Relaxed point defects in SiGe3Al4Se4 (Pm)

Each is one defect in a periodic cell, named by the atoms that it adds and removes. Nearby atoms may have rearranged, and its site needn't be the most stable one. Unless it was free, the lattice is the bulk crystal's, which may come from another functional.

One Se vacancy (Al24Ge18Se23Si6), relaxed in r2SCAN+rVV10:
71
Lattice="-4.4379 0 -11.2542 17.7523 0 11.254 2.2186 -11.5312 22.5086" pbc="T T T"
Al -0.009 -0.005 -8.411
Al -1.125 -1.908 -2.877
Ge 2.238 -0.008 -0.465
Ge -1.136 -1.919 -0.43
Ge 5.521 -1.916 -0.444
Ge 1.11 -1.925 0.444
Ge 7.774 -1.911 0.413
Si 11.1 -0.008 0.468
Al 4.436 -3.841 2.844
Al 1.118 -5.779 2.867
Al 1.118 -1.921 2.885
Al 7.775 -1.908 2.867
Al 11.099 -0.004 2.89
Se -0.001 -3.85 3.93
Se 6.657 -3.837 3.93
Se 3.338 -1.924 3.946
Se 9.989 -1.932 3.953
Se 6.636 -0.012 3.96
Se 7.762 -5.858 7.309
Se 1.11 -5.764 7.283
Se 4.436 -3.842 7.308
Se 11.093 -3.845 7.308
Se 7.767 -1.924 7.283
Se 14.419 -1.829 7.309
Al -0.033 -7.697 8.348
Al 3.349 -5.789 8.364
Al 6.668 -3.878 8.354
Al 13.326 -3.809 8.354
Al 10.006 -1.899 8.364
Ge 0.019 -7.68 10.79
Ge 6.699 -7.72 10.83
Ge 3.301 -5.772 10.81
Ge 9.959 -5.768 10.824
Ge 6.687 -3.844 10.797
Ge 13.344 -3.843 10.797
Si 2.212 -7.69 11.669
Si 8.881 -7.679 11.722
Ge 5.554 -5.776 11.667
Ge 12.205 -5.763 11.698
Si 8.878 -3.841 11.671
Si 15.536 -3.846 11.671
Al 2.21 -7.683 14.097
Al 8.88 -7.684 14.144
Al 12.213 -5.767 14.139
Al 15.531 -3.847 14.099
Al 5.538 -9.609 14.181
Se 1.096 -9.609 15.172
Se 7.772 -9.609 15.224
Se 4.417 -7.676 15.214
Se 11.107 -7.696 15.217
Se 7.769 -5.756 15.207
Se 14.433 -5.764 15.2
Se 5.547 -9.609 18.539
Se 2.133 -11.481 18.584
Se 8.957 -11.489 18.588
Se 8.957 -7.73 18.588
Se 15.448 -7.738 18.584
Al 4.405 -11.521 19.602
Al 11.232 -11.304 19.632
Al 7.775 -9.609 19.631
Al 14.145 -9.609 19.639
Al 11.232 -7.914 19.632
Al 14.408 -5.779 19.632
Ge 11.137 -11.499 22.084
Ge 7.745 -9.609 22.078
Ge 14.359 -9.609 22.094
Si 6.65 -11.529 22.923
Ge 16.629 -9.609 22.906
Ge 9.975 -9.609 23.003
Al 16.628 -9.609 25.357
Se 15.545 -11.523 26.471
